Relaxed surfaces of NiSiGa (F-43m)

Miller indices refer to the conventional cell with roughly a = 5.5 Å. A slab's termination, or an adsorbate's site, needn't be the most stable one. Unless it was free, the lattice is the bulk crystal's, which may come from another functional.

A (111) slab (3 Ga, 3 Ni and 3 Si atoms), relaxed in RPBE with the first 5 atoms held:
9
Lattice="3.9623 0 0 -1.9812 3.4315 0 0 0 22.0681" pbc="T T F"
Si 1.981 1.144 5.891
Ni 0 0 6.511
Ga 0 2.288 7.337
Si 0 0 8.975
Ni 0 2.288 9.784
Ga 1.981 1.144 10.617
Si 0 2.288 12.264
Ni 1.981 1.144 13.014
Ga 0 0 13.87

A (111) slab with H added as an adsorbate (9 Ga, 1 H, 9 Ni and 9 Si atoms), relaxed in RPBE with the first 15 atoms held:
28
Lattice="0 6.863 0 -5.9435 3.4315 0 0 0 22.0681" pbc="T T F"
Ga 0 0 5.721
Ga -1.981 3.431 5.721
Ga -3.962 6.863 5.721
Ni -1.981 1.144 6.571
Ni -3.962 4.575 6.571
Ni 0 4.575 6.571
Si -3.962 2.288 7.31
Si 0 2.288 7.31
Si -1.981 5.719 7.31
Ga -1.981 1.144 8.975
Ga -3.962 4.575 8.975
Ga 0 4.575 8.975
Ni -3.962 2.288 9.784
Ni 0 2.288 9.784
Ni -1.981 5.719 9.784
Si -5.943 3.432 10.488
Si -1.982 3.432 10.488
Si -3.962 6.862 10.488
Ga -3.962 2.333 12.225
Ga -5.905 5.697 12.225
Ga -2.02 5.697 12.225
Ni -1.948 3.412 12.944
Ni -0.033 6.844 12.944
Ni -3.963 6.901 12.944
Si -1.982 1.144 13.553
Si -3.962 4.575 13.642
Si 0 4.576 13.553
H -3.961 4.575 15.147

A (111) slab with H added as an adsorbate (9 Ga, 1 H, 9 Ni and 9 Si atoms), relaxed in RPBE with the first 15 atoms held:
28
Lattice="0 6.863 0 -5.9435 3.4315 0 0 0 22.0681" pbc="T T F"
Si -1.981 1.144 5.891
Si -3.962 4.575 5.891
Si 0 4.575 5.891
Ni 0 0 6.511
Ni -1.981 3.431 6.511
Ni -3.962 6.863 6.511
Ga -3.962 2.288 7.337
Ga 0 2.288 7.337
Ga -1.981 5.719 7.337
Si 0 0 8.975
Si -1.981 3.431 8.975
Si -3.962 6.863 8.975
Ni -3.962 2.288 9.784
Ni 0 2.288 9.784
Ni -1.981 5.719 9.784
Ga -5.939 8.008 10.533
Ga -1.979 8.002 10.533
Ga -3.965 4.577 10.618
Si -0.005 2.29 12.227
Si -2.016 5.74 12.209
Si -3.998 9.17 12.209
Ni -2.016 1.187 12.96
Ni -0.055 4.584 12.96
Ni -3.993 4.593 13.128
Ga -3.987 6.926 13.743
Ga -0.067 6.853 13.743
Ga -1.971 3.426 13.85
H -3.448 4.278 14.598

A (111) slab with H added as an adsorbate (9 Ga, 1 H, 9 Ni and 9 Si atoms), relaxed in RPBE with the first 15 atoms held:
28
Lattice="0 6.863 0 -5.9435 3.4315 0 0 0 22.0681" pbc="T T F"
Ga 0 0 5.721
Ga -1.981 3.431 5.721
Ga -3.962 6.863 5.721
Ni -1.981 1.144 6.571
Ni -3.962 4.575 6.571
Ni 0 4.575 6.571
Si -3.962 2.288 7.31
Si 0 2.288 7.31
Si -1.981 5.719 7.31
Ga -1.981 1.144 8.975
Ga -3.962 4.575 8.975
Ga 0 4.575 8.975
Ni -3.962 2.288 9.784
Ni 0 2.288 9.784
Ni -1.981 5.719 9.784
Si -0.007 0.004 10.435
Si -1.977 3.437 10.549
Si -3.965 6.857 10.549
Ga -4.071 2.351 12.23
Ga -5.916 5.597 12.223
Ga -1.862 5.757 12.223
Ni -1.952 3.41 12.994
Ni -3.929 6.849 12.994
Ni -5.911 3.413 13.486
Si -2.004 1.157 13.651
Si -3.879 4.596 13.669
Si -5.92 7.924 13.669
H -0.937 0.541 14.744

A (111) slab with CO added as an adsorbate (1 C, 9 Ga, 9 Ni, 1 O and 9 Si atoms), relaxed in RPBE with the first 15 atoms held:
29
Lattice="0 6.863 0 -5.9435 3.4315 0 0 0 22.0681" pbc="T T F"
Si -1.981 1.144 5.891
Si -3.962 4.575 5.891
Si 0 4.575 5.891
Ni 0 0 6.511
Ni -1.981 3.431 6.511
Ni -3.962 6.863 6.511
Ga -3.962 2.288 7.337
Ga 0 2.288 7.337
Ga -1.981 5.719 7.337
Si 0 0 8.975
Si -1.981 3.431 8.975
Si -3.962 6.863 8.975
Ni -3.962 2.288 9.784
Ni 0 2.288 9.784
Ni -1.981 5.719 9.784
Ga -1.98 1.144 10.504
Ga -3.963 4.575 10.508
Ga 0 4.576 10.638
Si -1.947 5.696 12.195
Si -5.937 5.759 12.2
Si -3.992 9.127 12.198
Ni -3.954 4.572 12.924
Ni -1.976 8.002 12.916
Ni -5.939 8.004 13.365
Ga -2.086 3.36 13.735
Ga -5.94 3.557 13.725
Ga -3.845 6.798 13.738
C -0.01 4.593 15.15
O -0.019 4.606 16.317

A (111) slab with CO added as an adsorbate (1 C, 9 Ga, 9 Ni, 1 O and 9 Si atoms), relaxed in RPBE with the first 15 atoms held:
29
Lattice="0 6.863 0 -5.9435 3.4315 0 0 0 22.0681" pbc="T T F"
Ga 0 0 5.721
Ga -1.981 3.431 5.721
Ga -3.962 6.863 5.721
Ni -1.981 1.144 6.571
Ni -3.962 4.575 6.571
Ni 0 4.575 6.571
Si -3.962 2.288 7.31
Si 0 2.288 7.31
Si -1.981 5.719 7.31
Ga -1.981 1.144 8.975
Ga -3.962 4.575 8.975
Ga 0 4.575 8.975
Ni -3.962 2.288 9.784
Ni 0 2.288 9.784
Ni -1.981 5.719 9.784
Si 0 0.001 10.355
Si -1.981 3.432 10.531
Si -3.962 6.863 10.531
Ga -0.001 2.081 12.225
Ga -4.143 2.393 12.226
Ga -1.801 5.824 12.226
Ni -1.981 3.432 12.961
Ni -3.963 6.864 12.959
Si -2.068 1.194 13.609
Si 0 4.476 13.611
Si -3.876 4.626 13.608
Ni 0 0.001 13.82
C -0.002 0.01 15.589
O -0.002 0.016 16.747

A (111) slab (9 Ga, 9 Ni and 9 Si atoms), relaxed in RPBE with the first 15 atoms held:
27
Lattice="0 6.863 0 -5.9435 3.4315 0 0 0 22.0681" pbc="T T F"
Ga 0 0 5.721
Ga -1.981 3.431 5.721
Ga -3.962 6.863 5.721
Ni -1.981 1.144 6.571
Ni -3.962 4.575 6.571
Ni 0 4.575 6.571
Si -3.962 2.288 7.31
Si 0 2.288 7.31
Si -1.981 5.719 7.31
Ga -1.981 1.144 8.975
Ga -3.962 4.575 8.975
Ga 0 4.575 8.975
Ni -3.962 2.288 9.784
Ni 0 2.288 9.784
Ni -1.981 5.719 9.784
Si -1.981 3.432 10.55
Si -3.962 6.863 10.549
Si 0 0.001 10.553
Ga -3.965 2.29 12.222
Ga -0.001 2.286 12.221
Ga -1.979 5.721 12.222
Ni -1.981 3.432 13.042
Ni -3.963 6.864 13.041
Ni 0 0.001 13.057
Si -1.982 1.144 13.654
Si -3.963 4.576 13.653
Si 0 4.576 13.656
